Relaxed structures: P4/nmm LaOBr(001) on Pa-3 PtAs2(100)

2 cells of LaOBr(001) on 1 of PtAs2(100), with [1-10] along [010]; the film is strained by +2.3% and +2.3% in the plane and −3.0% along its normal. The learned potential PET-MAD placed the film on the substrate, for up to three pairs of terminations. DFT then relaxed up to 6 Å on each side of the interface, with the rest of the substrate held and the rest of the film rigid, and the same atoms of each slab alone.

The interface (32 As, 12 Br, 12 La, 12 O and 16 Pt atoms), relaxed in r2SCAN+rVV10:
84
Lattice="5.9958 0 0 0 5.9958 0 0 0 57.6" pbc="T T F"
As 5.226 0.824 6.873
As 3.763 3.82 6.871
Pt 3.057 0.02 7.652
Pt 5.935 3.022 7.651
As 2.292 2.333 8.109
As 0.704 5.333 8.108
As 5.29 2.29 9.863
As 3.699 5.289 9.867
Pt 2.99 2.991 10.513
Pt 0.005 5.99 10.514
As 2.287 0.707 11.204
As 0.707 3.704 11.202
As 5.299 0.697 12.813
As 3.695 3.695 12.813
Pt 2.998 0 13.511
Pt 0 2.998 13.511
As 2.301 2.301 14.208
As 0.697 5.299 14.208
As 5.299 2.301 15.811
As 3.695 5.299 15.811
Pt 0 0 16.508
Pt 2.998 2.998 16.508
As 2.301 0.697 17.206
As 0.697 3.695 17.206
As 5.299 0.697 18.809
As 3.695 3.695 18.809
Pt 2.998 0 19.506
Pt 0 2.998 19.506
As 2.301 2.301 20.204
As 0.697 5.299 20.204
As 5.299 2.301 21.807
As 3.695 5.299 21.807
Pt 0 0 22.504
Pt 2.998 2.998 22.504
As 2.301 0.697 23.201
As 0.697 3.695 23.201
As 5.293 0.696 24.808
As 3.7 3.695 24.808
Pt 5.991 2.991 25.509
Pt 3.002 5.989 25.51
As 2.298 2.283 26.183
As 0.699 5.28 26.183
As 5.289 2.285 27.811
As 3.704 5.282 27.812
Pt 2.936 2.956 28.39
Pt 0.061 5.954 28.39
As 2.333 0.691 29.189
As 0.665 3.689 29.189
Br 5.689 0.567 31.025
Br 3.304 3.564 31.025
La 2.976 0.542 32.522
La 0.021 3.54 32.522
O 1.499 2.037 33.64
O 1.499 5.035 33.64
O 4.497 2.034 33.694
O 4.496 5.032 33.694
La 5.981 0.538 34.828
La 3.012 3.536 34.828
Br 2.998 0.537 36.276
Br 0 3.535 36.276
Br 0 0.538 38.224
Br 2.998 3.536 38.224
La 2.997 0.538 39.691
La 5.995 3.536 39.691
O 1.498 2.037 40.842
O 4.494 2.037 40.841
O 1.496 5.035 40.841
O 4.496 5.035 40.842
La 0 0.54 41.992
La 2.998 3.538 41.992
Br 2.998 0.537 43.458
Br 0 3.535 43.458
Br 0 0.538 45.406
Br 2.998 3.536 45.406
La 2.997 0.54 46.864
La 5.995 3.538 46.864
O 1.503 2.037 48.019
O 4.501 2.041 48.016
O 1.503 5.039 48.016
O 4.501 5.035 48.019
La 0.005 0.544 49.165
La 3.003 3.542 49.165
Br 3.001 0.537 50.722
Br 0.003 3.535 50.722

The strained slab of P4/nmm LaOBr(001) alone (12 Br, 12 La and 12 O atoms), relaxed in r2SCAN+rVV10:
36
Lattice="5.9958 0 0 0 5.9958 0 0 0 33.6" pbc="T T F"
Br 5.99 0.536 6.918
Br 2.991 3.532 6.919
La 2.997 0.544 8.478
La 0 3.543 8.478
O 1.498 2.04 9.625
O 4.496 2.038 9.624
O 1.497 5.038 9.623
O 4.495 5.037 9.625
La 5.994 0.542 10.777
La 2.997 3.539 10.776
Br 2.994 0.539 12.236
Br 5.992 3.537 12.236
Br 5.993 0.54 14.184
Br 2.995 3.538 14.184
La 2.994 0.54 15.651
La 5.991 3.538 15.651
O 1.494 2.039 16.802
O 4.491 2.039 16.801
O 1.493 5.037 16.801
O 4.492 5.037 16.802
La 5.992 0.542 17.952
La 2.994 3.54 17.952
Br 2.994 0.539 19.418
Br 5.992 3.537 19.418
Br 5.993 0.54 21.366
Br 2.995 3.538 21.366
La 2.994 0.543 22.824
La 5.992 3.54 22.824
O 1.5 2.039 23.979
O 4.498 2.043 23.976
O 1.5 5.041 23.976
O 4.498 5.037 23.979
La 0.002 0.546 25.125
La 3 3.544 25.125
Br 2.997 0.539 26.682
Br -0.001 3.537 26.682
